Relaxed point defects in SiCu2Se2S (Cmc21)

Each is one defect in a periodic cell, named by the atoms that it adds and removes. Nearby atoms may have rearranged, and its site needn't be the most stable one. Unless it was free, the lattice is the bulk crystal's, which may come from another functional.

One interstitial Si atom (Cu24S12Se24Si13, charge +1, atomic moments summing to 0.7 μB), relaxed in r2SCAN+rVV10:
73
Lattice="11.3704 0 0 0 0 12.4083 5.6852 -9.8169 6.2041" pbc="T T T"
S 5.688 -2.238 2.14
Se 1.886 -2.198 2.378
Se 9.497 -2.207 2.387
Si 5.694 -4.291 2.919
Cu 9.646 -4.48 3.07
Cu 13.106 -4.469 3.069
Si 11.375 -1.237 3.132
Cu 3.949 -1.121 3.056
Cu 7.44 -1.123 3.053
S 11.364 -7.552 5.236
S 5.694 -4.211 5.18
Se 7.628 -7.731 5.299
Se 15.104 -7.731 5.304
Se 9.515 -4.411 5.435
Se 13.213 -4.4 5.437
Se 3.797 -1.145 5.428
Se 7.56 -1.145 5.428
S 11.347 -1.071 5.369
Si 5.678 -2.179 6.035
Cu 3.884 -5.463 6.12
Cu 7.484 -5.474 6.144
Si 11.366 -5.521 6.065
Cu 9.658 -8.695 6.179
Cu 13.06 -8.7 6.173
Si 5.681 -8.634 6.171
Cu 1.742 -2.142 6.232
Cu 9.587 -2.163 6.254
Si 5.679 -6.527 7.256
S 11.373 -5.608 8.32
S 5.691 -2.234 8.334
S 5.685 -9.067 8.456
Se 9.469 -8.647 8.544
Se 13.278 -8.65 8.537
Se 3.757 -5.292 8.631
Se 7.623 -5.286 8.633
Se 1.87 -2.088 8.588
Se 9.512 -2.099 8.606
Cu 7.265 -7.618 9.227
Si 11.375 -7.645 9.177
Cu 15.478 -7.627 9.233
Si 11.377 -1.014 9.25
Si 5.689 -4.198 9.26
Cu 3.991 -1.126 9.305
Cu 7.396 -1.112 9.292
Cu 9.886 -4.321 9.361
Cu 12.869 -4.311 9.351
S 11.363 -7.552 11.445
S 5.681 -4.25 11.488
S 11.369 -0.907 11.509
Se 7.54 -7.726 11.609
Se 15.189 -7.713 11.613
Se 9.503 -4.414 11.682
Se 13.222 -4.416 11.672
Se 3.794 -1.161 11.663
Se 7.574 -1.161 11.655
Si 5.676 -8.795 12.276
Cu 13.08 -8.684 12.345
Si 11.364 -5.519 12.294
Cu 3.957 -5.428 12.346
Cu 7.389 -5.442 12.336
Si 5.684 -2.177 12.298
Cu 9.641 -8.685 12.354
Cu 1.656 -2.129 12.425
Cu 9.706 -2.123 12.432
S 5.685 -8.825 14.532
S 11.374 -5.581 14.56
Se 9.518 -8.689 14.717
Se 13.237 -8.678 14.707
Se 3.836 -5.38 14.709
Se 7.547 -5.386 14.701
Cu 7.431 -7.669 15.368
Cu 15.325 -7.662 15.368
Si 11.375 -7.62 15.367

Se in place of one Cu atom (Cu23S12Se25Si12, charge +1), loosely relaxed in r2SCAN+rVV10:
72
Lattice="11.3704 0 0 0 0 12.4083 5.6852 -9.8169 6.2041" pbc="T T T"
S 5.78 -2.302 2.122
Se 1.87 -2.12 2.288
Se 9.524 -2.229 2.371
Si 11.372 -1.051 2.936
Si 5.706 -4.326 2.976
Cu 9.655 -4.48 3.083
Cu 13.076 -4.392 3.08
Cu 4.014 -1.35 3.074
Cu 7.493 -1.137 3.052
S 5.688 -4.241 5.239
S 11.36 -1.01 5.243
Se 15.153 -7.617 5.337
S 11.325 -7.537 5.271
Se 9.487 -4.421 5.441
Se 13.225 -4.423 5.437
Se 3.806 -1.164 5.425
Se 7.556 -1.13 5.426
Se 7.495 -7.671 5.489
Si 5.593 -8.765 5.989
Cu 13.103 -8.614 6.14
Si 11.351 -5.481 6.067
Si 5.693 -2.197 6.076
Cu 9.547 -8.675 6.2
Cu 3.972 -5.382 6.168
Cu 7.378 -5.362 6.201
Cu 1.691 -2.148 6.165
Cu 9.648 -2.135 6.168
S 16.561 -8.983 8.115
S 5.652 -2.204 8.333
S 11.348 -5.522 8.355
Se 9.732 -8.864 8.545
Se 13.227 -8.639 8.53
Se 3.832 -5.317 8.529
Se 7.575 -5.257 8.542
Se 1.857 -2.106 8.53
Se 9.489 -2.104 8.528
Si 5.729 -4.254 9.141
Si 11.453 -7.508 9.243
Si 11.354 -1.067 9.169
Cu 15.326 -7.556 9.296
Cu 9.673 -4.362 9.307
Cu 13.073 -4.391 9.277
Cu 3.942 -1.115 9.285
Cu 7.395 -1.111 9.262
Se 7.508 -8.361 9.57
S 5.691 -4.21 11.425
S 11.329 -0.999 11.408
S 11.396 -7.513 11.479
Se 15.24 -7.663 11.645
Se 13.254 -4.413 11.637
Se 7.556 -1.097 11.634
Se 9.524 -4.397 11.656
Se 3.812 -1.135 11.65
Se 7.637 -7.666 11.848
Si 5.646 -8.837 12.34
Si 11.388 -5.455 12.308
Si 5.704 -2.185 12.269
Cu 1.677 -2.118 12.333
Cu 9.77 -8.743 12.439
Cu 13.112 -8.676 12.383
Cu 4.001 -5.367 12.376
Cu 7.41 -5.329 12.356
Cu 9.617 -2.119 12.416
S 5.685 -8.813 14.564
S 11.384 -5.562 14.564
Se 13.247 -8.648 14.741
Se 7.551 -5.432 14.73
Se 3.816 -5.334 14.727
Se 9.508 -8.656 14.782
Si 11.385 -7.594 15.402
Cu 15.345 -7.621 15.396
Cu 7.401 -7.683 15.515

Cu in place of one S atom (Cu25S11Se24Si12, charge +1), relaxed in r2SCAN+rVV10:
72
Lattice="11.3704 0 0 0 0 12.4083 5.6852 -9.8169 6.2041" pbc="T T T"
S 5.684 -2.273 2.145
Se 1.824 -2.076 2.383
Se 9.573 -2.091 2.387
Si 5.691 -4.308 2.962
Cu 9.69 -4.4 3.071
Cu 13.096 -4.382 3.053
Cu 3.937 -1.178 3.063
Cu 7.462 -1.195 3.055
Si 11.38 -0.881 3.099
S 11.357 -7.556 5.249
S 5.694 -4.28 5.227
Se 7.549 -7.735 5.332
Se 15.169 -7.668 5.341
Se 9.493 -4.437 5.423
Se 13.211 -4.405 5.419
Se 3.803 -1.187 5.44
Se 7.543 -1.179 5.431
S 11.356 -1.087 5.374
Cu 9.598 -8.685 6.136
Cu 13.122 -8.666 6.116
Cu 7.401 -5.495 6.081
Si 11.361 -5.507 6.064
Cu 3.929 -5.42 6.075
Si 5.674 -2.238 6.069
Si 5.663 -8.693 6.163
Cu 9.587 -2.181 6.229
Cu 1.728 -2.172 6.266
S 11.388 -5.575 8.336
S 5.693 -2.284 8.347
Se 9.525 -8.706 8.513
Se 13.246 -8.723 8.498
Cu 5.688 -8.578 8.469
Se 3.838 -5.379 8.452
Se 7.547 -5.359 8.456
Se 1.88 -2.11 8.609
Se 9.514 -2.135 8.587
Si 11.39 -7.618 9.164
Si 5.69 -4.311 9.187
Cu 9.671 -4.445 9.27
Cu 13.107 -4.417 9.257
Cu 7.418 -1.168 9.307
Cu 4.003 -1.139 9.31
Si 11.371 -1.048 9.252
Cu 7.722 -7.463 9.403
Cu 15.042 -7.477 9.413
S 11.38 -7.562 11.437
S 5.685 -4.286 11.435
S 11.346 -0.937 11.483
Se 9.505 -4.425 11.639
Se 13.229 -4.411 11.632
Se 7.546 -7.759 11.69
Se 15.187 -7.75 11.703
Se 3.801 -1.18 11.668
Se 7.561 -1.172 11.665
Si 5.682 -8.857 12.32
Si 11.372 -5.509 12.264
Cu 3.948 -5.432 12.341
Cu 7.399 -5.444 12.326
Si 5.68 -2.222 12.281
Cu 9.683 -8.731 12.364
Cu 13.05 -8.736 12.402
Cu 1.644 -2.137 12.431
Cu 9.676 -2.149 12.437
S 11.389 -5.563 14.536
S 5.693 -8.824 14.568
Se 9.524 -8.689 14.731
Se 3.812 -5.358 14.708
Se 7.566 -5.338 14.694
Se 13.225 -8.703 14.756
Cu 15.302 -7.662 15.389
Cu 7.462 -7.62 15.371
Si 11.371 -7.598 15.39

Cu in place of one S atom (Cu25S11Se24Si12, charge -1), relaxed in r2SCAN+rVV10:
72
Lattice="11.3704 0 0 0 0 12.4083 5.6852 -9.8169 6.2041" pbc="T T T"
S 5.678 -2.27 2.145
Se 1.772 -2.06 2.396
Se 9.583 -2.088 2.404
Si 5.69 -4.316 2.951
Cu 3.905 -1.204 3.039
Cu 7.46 -1.205 3.037
Cu 9.702 -4.384 3.064
Cu 13.055 -4.353 3.058
Si 11.351 -0.805 3.199
S 11.368 -7.559 5.232
S 5.684 -4.276 5.229
Se 7.571 -7.653 5.264
Se 15.172 -7.648 5.282
Se 9.509 -4.428 5.43
Se 13.222 -4.424 5.427
Se 3.81 -1.184 5.422
Se 7.546 -1.181 5.424
S 11.362 -1.113 5.453
Cu 9.58 -8.651 6.113
Cu 13.146 -8.654 6.102
Si 11.367 -5.511 6.057
Cu 3.949 -5.427 6.101
Cu 7.407 -5.442 6.096
Si 5.677 -2.239 6.058
Si 5.694 -8.567 6.191
Cu 1.773 -2.186 6.273
Cu 9.571 -2.189 6.272
S 11.384 -5.585 8.339
S 5.684 -2.302 8.338
Cu 5.701 -8.652 8.419
Se 9.511 -8.717 8.499
Se 13.233 -8.724 8.489
Se 3.854 -5.422 8.478
Se 7.549 -5.384 8.473
Se 1.878 -2.142 8.624
Se 9.509 -2.145 8.625
Si 11.376 -7.634 9.148
Si 5.693 -4.331 9.185
Cu 9.67 -4.456 9.275
Cu 13.12 -4.459 9.264
Cu 7.384 -1.155 9.303
Cu 4.003 -1.148 9.313
Si 11.376 -1.06 9.282
Cu 15.063 -7.555 9.41
Cu 7.704 -7.508 9.409
S 11.365 -7.557 11.421
S 5.681 -4.283 11.439
S 11.366 -0.875 11.482
Se 9.513 -4.415 11.65
Se 13.224 -4.416 11.644
Se 7.527 -7.751 11.713
Se 15.193 -7.741 11.721
Se 3.797 -1.173 11.677
Se 7.567 -1.174 11.668
Si 5.673 -8.875 12.333
Cu 9.673 -8.728 12.348
Si 11.369 -5.514 12.274
Cu 3.954 -5.415 12.348
Cu 7.404 -5.423 12.332
Si 5.681 -2.215 12.281
Cu 13.046 -8.728 12.352
Cu 1.621 -2.131 12.433
Cu 9.726 -2.121 12.438
S 11.381 -5.581 14.543
S 5.692 -8.855 14.561
Se 9.525 -8.701 14.713
Se 13.235 -8.703 14.716
Se 3.801 -5.335 14.712
Se 7.568 -5.341 14.7
Cu 7.429 -7.649 15.335
Cu 15.334 -7.646 15.35
Si 11.379 -7.625 15.368

Cu in place of one S atom (Cu25S11Se24Si12, charge -3), loosely relaxed in r2SCAN+rVV10:
72
Lattice="11.3704 0 0 0 0 12.4083 5.6852 -9.8169 6.2041" pbc="T T T"
S 5.774 -2.188 2.15
Se 1.919 -2.167 2.376
Se 9.765 -2.047 2.418
Si 5.719 -4.247 2.964
Cu 7.591 -1.092 2.972
Cu 3.989 -1.049 2.968
Cu 9.687 -4.402 3.08
Cu 13.083 -4.414 3.095
Si 11.66 -0.765 3.209
Se 15.196 -7.595 5.201
S 11.352 -7.57 5.308
S 5.703 -4.229 5.25
Se 7.477 -7.686 5.361
Se 9.473 -4.454 5.435
Se 3.85 -1.113 5.395
Se 7.564 -1.107 5.383
S 11.391 -1.086 5.447
Se 13.209 -4.446 5.45
Si 5.71 -2.172 6.046
Cu 3.981 -5.417 6.148
Si 5.584 -8.743 6.153
Cu 9.549 -8.629 6.216
Cu 13.199 -8.567 6.172
Cu 7.36 -5.454 6.214
Si 11.341 -5.502 6.152
Cu 1.826 -2.173 6.217
Cu 9.569 -2.183 6.193
Cu 16.027 -9.343 8.092
S 11.31 -5.688 8.315
S 5.729 -2.242 8.322
Se 8.987 -8.645 8.52
Se 13.711 -8.642 8.493
Se 3.821 -5.325 8.524
Se 7.444 -5.557 8.597
Se 1.906 -2.203 8.573
Se 9.506 -2.202 8.558
Si 11.212 -8.055 8.942
Cu 9.579 -4.548 9.245
Si 5.701 -4.288 9.161
Si 11.393 -1.139 9.185
Cu 6.66 -8.35 9.277
Cu 12.998 -4.525 9.265
Cu 3.994 -1.125 9.273
Cu 7.456 -1.118 9.29
Cu 15.542 -7.444 9.497
S 11.322 -7.526 11.408
S 5.7 -4.213 11.442
S 11.395 -0.974 11.356
Se 7.48 -7.716 11.582
Se 9.525 -4.398 11.647
Se 13.191 -4.437 11.64
Se 3.827 -1.14 11.65
Se 7.6 -1.112 11.663
Se 15.193 -7.699 11.793
Si 5.691 -8.83 12.349
Si 11.343 -5.581 12.285
Cu 7.422 -5.411 12.299
Cu 3.958 -5.332 12.329
Si 5.72 -2.158 12.276
Cu 12.998 -8.662 12.353
Cu 9.605 -8.626 12.362
Cu 1.671 -2.149 12.406
Cu 9.733 -2.101 12.45
S 5.714 -8.884 14.568
S 11.386 -5.567 14.589
Se 9.488 -8.654 14.747
Se 13.209 -8.658 14.729
Se 3.855 -5.29 14.7
Se 7.569 -5.321 14.686
Cu 15.355 -7.628 15.285
Cu 7.387 -7.609 15.428
Si 11.354 -7.594 15.43

Cu in place of one S atom (Cu25S11Se24Si12, charge -2, atomic moments summing to 0.6 μB), loosely relaxed in r2SCAN+rVV10:
72
Lattice="11.3704 0 0 0 0 12.4083 5.6852 -9.8169 6.2041" pbc="T T T"
S 5.785 -2.217 2.139
Se 1.926 -2.129 2.367
Se 9.766 -1.981 2.409
Si 5.723 -4.269 2.957
Cu 4.012 -1.104 2.987
Cu 7.585 -1.1 2.976
Cu 9.678 -4.361 3.093
Cu 13.085 -4.385 3.086
Si 11.692 -0.728 3.236
Se 15.15 -7.602 5.181
S 5.701 -4.255 5.242
S 11.329 -7.571 5.279
Se 7.457 -7.71 5.387
Se 13.206 -4.44 5.444
Se 3.853 -1.142 5.4
Se 7.569 -1.138 5.38
Se 9.465 -4.46 5.45
S 11.397 -1.089 5.452
Si 5.713 -2.204 6.046
Si 5.532 -8.737 6.131
Cu 13.173 -8.593 6.132
Si 11.343 -5.514 6.105
Cu 3.968 -5.43 6.117
Cu 9.537 -8.652 6.188
Cu 7.356 -5.471 6.211
Cu 1.822 -2.179 6.232
Cu 9.582 -2.194 6.203
Cu 16.056 -9.334 8.101
S 11.328 -5.623 8.334
S 5.736 -2.282 8.324
Se 9.264 -8.637 8.543
Se 13.467 -8.612 8.498
Se 3.812 -5.338 8.492
Se 7.443 -5.615 8.595
Se 1.913 -2.168 8.582
Se 9.497 -2.2 8.563
Si 11.311 -7.774 9.092
Cu 9.546 -4.54 9.243
Si 5.705 -4.328 9.159
Si 11.384 -1.135 9.195
Cu 6.657 -8.291 9.31
Cu 13.036 -4.471 9.262
Cu 4.027 -1.128 9.281
Cu 7.437 -1.123 9.29
Cu 15.414 -7.459 9.47
S 11.35 -7.524 11.417
S 5.704 -4.239 11.433
S 11.38 -0.977 11.366
Se 7.501 -7.73 11.585
Se 9.511 -4.406 11.645
Se 13.208 -4.428 11.637
Se 3.826 -1.152 11.652
Se 7.594 -1.123 11.662
Se 15.199 -7.727 11.771
Cu 9.626 -8.658 12.346
Si 11.352 -5.536 12.296
Cu 3.966 -5.372 12.315
Cu 7.412 -5.432 12.323
Si 5.715 -2.18 12.27
Si 5.707 -8.839 12.361
Cu 13.016 -8.699 12.351
Cu 1.667 -2.142 12.401
Cu 9.717 -2.119 12.44
S 5.707 -8.878 14.574
S 11.377 -5.543 14.595
Se 9.49 -8.664 14.728
Se 13.204 -8.663 14.719
Se 3.846 -5.286 14.685
Se 7.582 -5.341 14.705
Cu 15.34 -7.616 15.262
Cu 7.4 -7.629 15.445
Si 11.349 -7.591 15.405

Cu in place of one Se atom (Cu25S12Se23Si12, charge +1), relaxed in r2SCAN+rVV10:
72
Lattice="11.3704 0 0 0 0 12.4083 5.6852 -9.8169 6.2041" pbc="T T T"
S 5.697 -2.293 2.143
Se 1.87 -2.125 2.319
Se 9.507 -2.135 2.333
Si 5.664 -4.338 2.976
Si 11.378 -1.078 2.996
Cu 9.629 -4.415 3.063
Cu 13.083 -4.398 3.072
Cu 3.983 -1.191 3.078
Cu 7.409 -1.134 3.059
S 11.362 -0.955 5.232
S 11.326 -7.558 5.264
S 5.68 -4.273 5.252
Se 7.523 -7.703 5.444
Se 15.169 -7.7 5.441
Se 9.468 -4.429 5.439
Se 13.216 -4.433 5.435
Se 3.777 -1.181 5.441
Se 7.542 -1.145 5.43
Si 5.657 -8.784 6.079
Si 11.344 -5.499 6.063
Si 5.68 -2.224 6.071
Cu 9.583 -8.668 6.244
Cu 13.065 -8.693 6.16
Cu 3.955 -5.412 6.171
Cu 7.378 -5.434 6.216
Cu 1.634 -2.16 6.18
Cu 9.653 -2.133 6.156
S 11.364 -5.564 8.331
S 5.688 -2.28 8.344
S 5.669 -8.843 8.362
Se 13.235 -8.669 8.531
Se 3.8 -5.393 8.539
Se 1.868 -2.116 8.543
Se 9.509 -2.104 8.527
Se 9.479 -8.69 8.647
Se 7.537 -5.395 8.605
Si 11.383 -7.594 9.174
Cu 9.672 -4.377 9.217
Si 5.649 -4.315 9.183
Si 11.378 -1.026 9.163
Cu 7.413 -7.665 9.25
Cu 15.342 -7.676 9.287
Cu 13.067 -4.402 9.262
Cu 3.978 -1.122 9.277
Cu 7.405 -1.129 9.261
S 11.439 -7.521 11.454
S 5.639 -4.257 11.459
S 11.331 -1.009 11.454
Se 15.262 -7.686 11.646
Se 9.501 -4.5 11.585
Se 13.219 -4.404 11.632
Se 7.533 -1.161 11.633
Se 3.798 -1.128 11.648
Cu 7.852 -7.613 11.729
Si 5.887 -8.65 12.173
Si 11.39 -5.495 12.316
Si 5.659 -2.203 12.284
Cu 13.14 -8.676 12.386
Cu 3.925 -5.413 12.374
Cu 7.426 -5.2 12.429
Cu 9.599 -2.19 12.364
Cu 1.685 -2.129 12.366
Cu 9.988 -8.838 12.457
S 5.67 -8.827 14.506
S 11.361 -5.545 14.567
Se 9.472 -8.654 14.726
Se 3.804 -5.399 14.747
Se 7.532 -5.439 14.745
Se 13.228 -8.656 14.76
Si 11.358 -7.593 15.397
Cu 7.348 -7.721 15.487
Cu 15.358 -7.684 15.478

Cu in place of one Se atom (Cu25S12Se23Si12, charge -1), relaxed in r2SCAN+rVV10:
72
Lattice="11.3704 0 0 0 0 12.4083 5.6852 -9.8169 6.2041" pbc="T T T"
S 5.689 -2.263 2.114
Se 1.879 -2.185 2.273
Se 9.474 -2.193 2.258
Si 5.7 -4.304 2.993
Cu 3.946 -1.157 3.008
Si 11.35 -1.203 2.998
Cu 7.431 -1.139 3.04
Cu 9.674 -4.413 3.113
Cu 13.122 -4.444 3.051
S 11.27 -1.169 5.113
S 11.341 -7.573 5.221
S 5.685 -4.256 5.304
Se 13.22 -4.479 5.424
Se 3.827 -1.192 5.385
Se 7.569 -1.122 5.423
Se 7.511 -7.698 5.505
Se 15.196 -7.704 5.458
Se 9.449 -4.496 5.482
Si 5.662 -8.824 6.14
Si 11.347 -5.531 6.071
Cu 1.691 -2.155 6.108
Si 5.725 -2.211 6.099
Cu 13.08 -8.662 6.163
Cu 9.604 -8.649 6.2
Cu 3.968 -5.417 6.199
Cu 9.59 -2.21 6.199
Cu 7.334 -5.453 6.318
S 5.732 -8.936 8.364
S 11.356 -5.571 8.35
S 5.727 -2.283 8.353
Se 13.277 -8.656 8.54
Se 1.866 -2.129 8.502
Se 9.516 -8.652 8.582
Se 3.817 -5.388 8.563
Se 9.551 -2.148 8.565
Se 7.497 -5.546 8.706
Si 11.412 -7.603 9.191
Cu 13.069 -4.399 9.249
Si 5.669 -4.324 9.239
Cu 3.966 -1.096 9.19
Cu 7.464 -1.107 9.224
Si 11.404 -0.954 9.157
Cu 15.422 -7.699 9.276
Cu 9.623 -4.447 9.294
Cu 7.56 -7.816 9.81
Cu 7.278 -9.514 11.528
S 11.389 -7.557 11.462
S 5.598 -4.174 11.501
S 11.327 -1.016 11.45
Se 15.446 -7.656 11.628
Se 13.15 -4.407 11.62
Se 3.774 -1.079 11.581
Se 7.529 -1.119 11.609
Se 9.374 -4.543 11.676
Si 6.395 -7.448 11.822
Cu 9.567 -8.683 12.239
Si 5.636 -2.13 12.249
Si 11.309 -5.497 12.288
Cu 9.593 -2.216 12.302
Cu 1.691 -2.12 12.333
Cu 13.196 -8.616 12.355
Cu 3.855 -5.401 12.36
Cu 7.203 -5.497 12.504
S 5.74 -8.845 14.513
Se 9.462 -8.621 14.637
S 11.37 -5.558 14.554
Se 13.289 -8.624 14.731
Se 3.858 -5.405 14.757
Se 7.565 -5.39 14.848
Si 11.369 -7.62 15.331
Cu 15.475 -7.697 15.504
Cu 7.353 -7.721 15.566

Cu in place of one Se atom (Cu25S12Se23Si12, charge -3), loosely relaxed in r2SCAN+rVV10:
72
Lattice="11.3704 0 0 0 0 12.4083 5.6852 -9.8169 6.2041" pbc="T T T"
S 5.701 -2.26 2.017
Se 1.853 -2.099 2.276
Se 9.527 -2.092 2.328
Cu 9.563 -4.499 2.896
Si 5.985 -4.392 2.981
Cu 13.193 -4.406 2.99
Cu 3.992 -1.164 3.011
Cu 7.386 -1.13 3.015
Si 11.394 -1.056 3.104
S 11.28 -7.561 5.214
Se 7.416 -7.669 5.326
Se 9.391 -4.503 5.318
S 11.323 -1.169 5.301
Se 15.185 -7.706 5.386
Se 13.199 -4.484 5.375
Se 7.459 -1.168 5.407
Se 3.784 -1.13 5.405
S 5.598 -4.278 5.592
Si 11.301 -5.5 5.987
Cu 13.086 -8.603 6.07
Cu 1.748 -2.218 6.141
Cu 9.509 -2.242 6.106
Cu 9.439 -8.519 6.224
Si 5.614 -2.258 6.161
Si 5.635 -8.888 6.295
Cu 3.853 -5.504 6.252
Cu 7.364 -5.503 6.316
S 11.362 -5.554 8.273
S 5.669 -2.237 8.415
Se 13.234 -8.665 8.464
Se 1.847 -2.149 8.497
Se 9.487 -2.138 8.468
Se 3.793 -5.401 8.61
Se 9.437 -8.596 8.663
Se 7.491 -5.553 8.735
Si 11.392 -7.589 9.141
Cu 9.619 -4.412 9.127
Si 5.659 -4.305 9.204
Cu 7.445 -1.117 9.236
Si 11.357 -1.026 9.153
S 5.87 -8.715 9.268
Cu 13.053 -4.408 9.252
Cu 3.896 -1.114 9.267
Cu 15.186 -7.648 9.394
Cu 7.889 -7.554 10.382
S 11.381 -1.025 11.326
S 11.421 -7.498 11.41
S 5.709 -4.199 11.435
Se 9.692 -4.279 11.512
Si 5.845 -8.741 11.558
Se 13.337 -4.425 11.621
Se 7.571 -1.102 11.597
Se 3.796 -1.043 11.632
Se 15.173 -7.703 11.781
Cu 7.649 -5.451 11.772
Cu 9.587 -8.577 12.175
Si 11.449 -5.453 12.235
Cu 1.707 -2.141 12.303
Si 5.676 -2.108 12.252
Cu 13.05 -8.716 12.372
Cu 4.045 -5.392 12.401
Cu 9.669 -2.047 12.386
Cu 7.379 -7.643 12.803
Se 7.652 -5.603 14.214
S 5.619 -8.906 14.503
S 11.422 -5.548 14.501
Se 9.5 -8.697 14.6
Se 13.237 -8.638 14.74
Se 3.964 -5.354 14.764
Si 11.342 -7.604 15.321
Cu 7.34 -7.722 15.362
Cu 15.396 -7.652 15.448

Cu in place of one Se atom (Cu25S12Se23Si12, charge -2, atomic moments summing to 0.7 μB), loosely relaxed in r2SCAN+rVV10:
72
Lattice="11.3704 0 0 0 0 12.4083 5.6852 -9.8169 6.2041" pbc="T T T"
S 5.693 -2.28 2.103
Se 1.867 -2.079 2.254
Se 9.543 -2.067 2.272
Si 5.705 -4.341 2.934
Cu 9.617 -4.388 3.002
Cu 13.075 -4.356 3.006
Cu 3.98 -1.122 3.023
Cu 7.422 -1.133 3.005
Si 11.401 -1.017 3.042
S 11.294 -7.56 5.224
S 5.709 -4.26 5.244
S 11.33 -1.127 5.237
Se 7.44 -7.754 5.417
Se 15.207 -7.722 5.394
Se 9.437 -4.494 5.392
Se 13.227 -4.468 5.377
Se 3.795 -1.085 5.412
Se 7.518 -1.138 5.383
Si 11.343 -5.506 6.024
Si 5.652 -2.205 6.037
Cu 13.098 -8.621 6.054
Cu 4.003 -5.462 6.116
Cu 1.735 -2.189 6.111
Cu 9.565 -2.21 6.109
Cu 9.5 -8.593 6.248
Si 5.618 -8.966 6.303
Cu 7.335 -5.537 6.262
S 11.385 -5.551 8.3
S 5.703 -2.293 8.321
Se 13.233 -8.67 8.448
Se 3.836 -5.361 8.489
Se 1.892 -2.123 8.471
Se 9.517 -2.123 8.467
Se 9.428 -8.575 8.676
Se 7.535 -5.547 8.675
Si 11.392 -7.597 9.144
Si 11.398 -1.018 9.13
S 5.869 -8.679 9.184
Cu 9.641 -4.401 9.169
Cu 13.101 -4.394 9.217
Si 5.712 -4.339 9.176
Cu 3.976 -1.128 9.249
Cu 7.435 -1.143 9.219
Cu 15.183 -7.59 9.326
Cu 7.856 -7.482 10.52
S 11.378 -1.069 11.305
S 11.414 -7.506 11.415
Si 5.771 -8.681 11.459
S 5.749 -4.286 11.452
Se 9.578 -4.389 11.561
Se 13.29 -4.416 11.591
Se 3.845 -1.107 11.634
Se 7.56 -1.135 11.597
Se 15.108 -7.663 11.716
Cu 9.53 -8.478 12.205
Cu 7.585 -5.576 12.169
Si 11.419 -5.466 12.236
Si 5.702 -2.208 12.24
Cu 1.722 -2.139 12.292
Cu 9.657 -2.124 12.318
Cu 13.038 -8.708 12.38
Cu 4.008 -5.378 12.376
Cu 7.269 -7.882 12.937
S 5.667 -8.867 14.508
S 11.367 -5.539 14.509
Se 9.492 -8.668 14.638
Se 7.539 -5.439 14.596
Se 13.237 -8.645 14.741
Se 3.826 -5.386 14.744
Si 11.352 -7.596 15.344
Cu 7.37 -7.716 15.474
Cu 15.395 -7.685 15.463

Cu in place of one Se atom (Cu25S12Se23Si12, charge -4, atomic moments summing to 0.6 μB), loosely relaxed in r2SCAN+rVV10:
72
Lattice="11.3704 0 0 0 0 12.4083 5.6852 -9.8169 6.2041" pbc="T T T"
S 5.692 -2.21 1.917
Se 1.855 -2.083 2.288
Se 9.535 -2.084 2.327
Cu 9.571 -4.507 2.891
Cu 13.246 -4.412 2.967
Cu 4.006 -1.139 2.977
Cu 7.381 -1.126 2.977
Si 6.019 -4.257 3.059
Si 11.398 -1.026 3.113
S 11.281 -7.563 5.207
Se 7.413 -7.707 5.318
Se 9.398 -4.509 5.316
S 11.321 -1.164 5.301
Se 15.19 -7.726 5.39
Se 13.192 -4.478 5.358
Se 3.82 -1.169 5.382
Se 7.442 -1.219 5.379
S 5.592 -4.379 5.832
Si 11.304 -5.504 5.983
Cu 13.084 -8.614 6.056
Cu 1.758 -2.205 6.121
Cu 9.509 -2.238 6.088
Cu 9.454 -8.526 6.204
Si 5.619 -2.328 6.182
Si 5.633 -8.912 6.308
Cu 3.74 -5.552 6.298
Cu 7.454 -5.562 6.333
S 11.366 -5.553 8.267
Se 13.251 -8.658 8.449
S 5.658 -2.209 8.424
Se 9.483 -2.17 8.453
Se 1.828 -2.148 8.484
Se 9.452 -8.58 8.628
Se 7.496 -5.565 8.749
Se 3.762 -5.415 8.665
Si 11.405 -7.59 9.128
Cu 9.623 -4.433 9.153
Si 5.65 -4.303 9.168
Cu 3.867 -1.066 9.21
Cu 7.463 -1.094 9.192
Si 11.334 -1.039 9.164
S 5.902 -8.688 9.323
Cu 13.034 -4.389 9.274
Cu 15.206 -7.673 9.409
Cu 7.96 -7.481 10.386
S 11.368 -1.054 11.335
S 11.457 -7.504 11.392
S 5.68 -4.188 11.41
Se 9.651 -4.32 11.537
Si 5.833 -8.704 11.63
Se 13.322 -4.413 11.642
Se 7.576 -1.099 11.552
Se 3.773 -1.022 11.573
Se 15.116 -7.713 11.791
Cu 7.573 -5.446 11.842
Cu 9.579 -8.575 12.067
Si 11.441 -5.462 12.237
Si 5.66 -2.082 12.183
Cu 1.716 -2.125 12.321
Cu 13.029 -8.786 12.381
Cu 4.047 -5.407 12.416
Cu 9.651 -2.076 12.379
Cu 7.448 -7.651 12.802
Se 7.627 -5.569 14.281
S 5.602 -8.928 14.531
Se 9.491 -8.66 14.529
S 11.44 -5.539 14.502
Se 13.246 -8.611 14.741
Se 4.014 -5.32 14.776
Si 11.334 -7.601 15.304
Cu 7.332 -7.729 15.355
Cu 15.416 -7.611 15.457
